Relaxed structures: F-43m NdPdBi(110) on Fd-3m C(110)

1 cell of NdPdBi(110) on 4 of C(110), with [1-10] along [1-10]; the film is strained by +4.7% and +4.7% in the plane and −4.3% along its normal. The learned potential PET-MAD placed the film on the substrate, for up to three pairs of terminations. DFT then relaxed up to 6 Å on each side of the interface, with the rest of the substrate held and the rest of the film rigid, and the same atoms of each slab alone.

The interface (10 Bi, 88 C, 8 H, 10 Nd and 10 Pd atoms), relaxed in r2SCAN+rVV10:
126
Lattice="5.0329 0 0 0 7.1176 0 0 0 50.4" pbc="T T F"
H 2.515 1.197 7.011
H 5.032 1.197 7.011
H 1.258 3.25 7.011
H 3.774 3.25 7.011
H 2.515 4.755 7.011
H 5.032 4.755 7.011
H 1.258 6.809 7.011
H 3.774 6.809 7.011
C 0 1.797 7.922
C 2.516 1.797 7.922
C 1.258 2.65 7.922
C 3.775 2.65 7.922
C 0 5.356 7.922
C 2.516 5.356 7.922
C 1.258 6.209 7.922
C 3.775 6.209 7.922
C 1.258 0.003 9.151
C 3.774 0.003 9.151
C 0 0.886 9.151
C 2.516 0.886 9.151
C 1.258 3.561 9.151
C 3.774 3.561 9.151
C 0 4.444 9.151
C 2.516 4.444 9.151
C 0 1.778 10.407
C 2.517 1.778 10.407
C 1.258 2.669 10.407
C 3.774 2.669 10.407
C 0 5.337 10.407
C 2.517 5.337 10.407
C 1.258 6.228 10.407
C 3.774 6.228 10.407
C 1.258 0 11.661
C 3.775 0 11.661
C 0 0.89 11.661
C 2.517 0.89 11.661
C 1.258 3.559 11.661
C 3.775 3.559 11.661
C 0 4.449 11.661
C 2.517 4.449 11.661
C 0 1.779 12.919
C 2.517 1.779 12.919
C 1.258 2.669 12.919
C 3.775 2.669 12.919
C 0 5.338 12.919
C 2.517 5.338 12.919
C 1.258 6.228 12.919
C 3.775 6.228 12.919
C 1.258 0 14.178
C 3.775 0 14.178
C 0 0.89 14.178
C 2.517 0.89 14.178
C 1.258 3.559 14.178
C 3.775 3.559 14.178
C 0 4.449 14.178
C 2.517 4.449 14.178
C 0 1.779 15.436
C 2.517 1.779 15.436
C 1.258 2.669 15.436
C 3.775 2.669 15.436
C 0 5.338 15.436
C 2.517 5.338 15.436
C 1.258 6.228 15.436
C 3.775 6.228 15.436
C 1.258 0 16.694
C 3.775 0 16.694
C 0 0.89 16.694
C 2.517 0.89 16.694
C 1.258 3.559 16.694
C 3.775 3.559 16.694
C 0 4.449 16.694
C 2.517 4.449 16.694
C 5.03 1.783 17.949
C 1.259 2.668 17.941
C 5.03 5.34 17.944
C 2.518 1.779 17.958
C 3.77 2.668 17.954
C 2.516 5.343 17.956
C 1.257 6.229 17.952
C 3.773 6.219 17.957
C 1.252 0.012 19.221
C 0.001 0.858 19.231
C 2.519 0.862 19.247
C 1.255 3.583 19.187
C 3.777 3.592 19.226
C 0 4.44 19.192
C 2.51 4.435 19.234
C 3.768 0.014 19.264
C 0.035 1.876 20.317
C 2.54 1.871 20.368
C 1.264 2.637 20.352
C 3.798 2.63 20.406
C 5.02 5.347 20.413
C 2.494 5.401 20.442
C 3.753 6.071 20.351
C 1.232 6.191 20.406
Bi 0.814 0.352 22.442
Pd 3.087 1.948 22.441
Nd 0.606 3.898 22.366
Bi 3.22 3.756 24.719
Nd 3.269 0.148 24.757
Pd 0.761 5.645 24.776
Bi 0.726 0.256 27.048
Pd 3.25 2.023 27.049
Nd 0.73 3.739 27.046
Nd 3.246 0.18 29.346
Bi 3.243 3.815 29.348
Pd 0.733 5.582 29.349
Bi 0.726 0.256 31.649
Pd 3.25 2.023 31.649
Nd 0.73 3.739 31.647
Nd 3.246 0.18 33.947
Bi 3.243 3.815 33.949
Pd 0.733 5.582 33.95
Bi 0.726 0.256 36.249
Nd 0.73 3.739 36.248
Pd 3.25 2.023 36.25
Nd 3.246 0.18 38.548
Bi 3.243 3.815 38.55
Pd 0.733 5.582 38.551
Bi 0.725 0.292 40.894
Pd 3.246 2.025 40.894
Nd 0.73 3.756 40.965
Pd 0.735 5.573 43.036
Nd 3.245 0.157 43.153
Bi 3.247 3.83 43.29

The strained slab of F-43m NdPdBi(110) alone (10 Bi, 10 Nd and 10 Pd atoms), relaxed in r2SCAN+rVV10:
30
Lattice="5.0329 0 0 0 7.1176 0 0 0 34.56" pbc="T T F"
Bi 0.342 0.318 6.833
Nd 0.343 3.726 7.006
Pd 2.861 2.076 7.142
Nd 2.857 0.213 9.197
Bi 2.858 3.895 9.228
Pd 0.34 5.551 9.2
Bi 0.339 0.289 11.532
Pd 2.863 2.056 11.533
Nd 0.343 3.772 11.53
Nd 2.859 0.213 13.83
Bi 2.856 3.848 13.832
Pd 0.346 5.615 13.833
Bi 0.339 0.289 16.133
Pd 2.863 2.056 16.134
Nd 0.343 3.772 16.131
Nd 2.859 0.213 18.431
Bi 2.856 3.848 18.433
Pd 0.346 5.615 18.434
Bi 0.339 0.289 20.733
Pd 2.863 2.056 20.734
Nd 0.343 3.772 20.732
Nd 2.859 0.213 23.032
Bi 2.856 3.848 23.034
Pd 0.346 5.615 23.035
Bi 0.339 0.325 25.378
Pd 2.859 2.058 25.378
Nd 0.343 3.789 25.45
Pd 0.348 5.606 27.52
Nd 2.858 0.19 27.637
Bi 2.86 3.863 27.774
